Computed properties of ZrV2GaN (Cmcm)

This crystal was built from Zr3GaN (Cmcm; itself a constructed crystal) by replacing 66.7% of the Zr by V in an ordered pattern.

How was it computed?
r2SCAN: meta-GGA DFT, gave the structure
HSE06: hybrid DFT, relaxed for itself
PBEsol: plane-wave DFT, relaxed for itself

Computing times, on virtual CPUs of a shared AMD EPYC server
Method | k-points | One run
r2SCAN | 10×10×4 | 88 s on 1 CPU
PBEsol | 10×10×4 | 61 s on 1 CPU
r2SCAN+D3(BJ)-ATM | 10×10×4 | 1.8 min on 2 CPUs
HSE06 | 10×10×4 | 49 s on 8 CPUs
PBEsol+DMFT (w2dynamics) | 12×12×4 | not given
One run is the wall time to compute the 10-atom cell from scratch, at fixed geometry with those k-points, plus any analysis of its bands, orbitals and charges, which differs between methods. DMFT's k-points and times are for primitive cells, which can have fewer atoms, and one run covers its bands and all the iterations of its loop.

HSE06 tends to make a metal's bands too wide and its moments too large, so a GGA is often nearer to measurement. The density of states is a broadened average over interpolated bands, and can be 20% or more from the value at the Fermi level itself.

What does the calculation predict?
Formation energy (eV/atom): r2SCAN gives −0.815, HSE06 gives −0.806, PBEsol gives −0.830
Volume per atom (Å³): r2SCAN gives 13.43, HSE06 gives 13.32, PBEsol gives 13.17
Bulk modulus (GPa): PBEsol gives 165
Density of states within 0.4 eV of E_F (states/eV per atom): r2SCAN gives 0.68, HSE06 gives 0.39, PBEsol gives 0.75
Shear modulus (GPa): PBEsol gives 75
Debye temperature from elasticity (K): PBEsol gives 461

It has no band gap in r2SCAN, and the states at the Fermi level are mainly V d. It has none in HSE06 either. Dynamical mean-field theory (PBEsol+DMFT in w2dynamics; U = 5.8 eV and J = 0.64 eV on V d; a static U of 6 eV on N p) describes the paramagnet at 600 K. Such results depend on U and J, and some true Mott insulators stay metals. The paramagnet is a Fermi liquid. It has a mass enhancement of 1.4 and no large unscreened d moment.

What is known of its stability?
At 0 K, r2SCAN finds no imaginary vibration at the zone centre. Its r2SCAN energy of mixing from Zr3GaN and V3GaN in the Cmcm structure is +98 meV/atom.

Where are the atoms?
The crystal is orthorhombic (Cmcm). Its primitive cell in POSCAR format:
ZrV2GaN
1.0
1.4811 -5.1352 0
1.4811 5.1352 0
0 0 8.8312
N Ga Zr V
2 2 2 4
Direct
0 0 0
0 0 0.5
0.2337 0.7663 0.25
0.7663 0.2337 0.75
0.9611 0.0389 0.25
0.0389 0.9611 0.75
0.632 0.368 0.019
0.368 0.632 0.981
0.368 0.632 0.519
0.632 0.368 0.481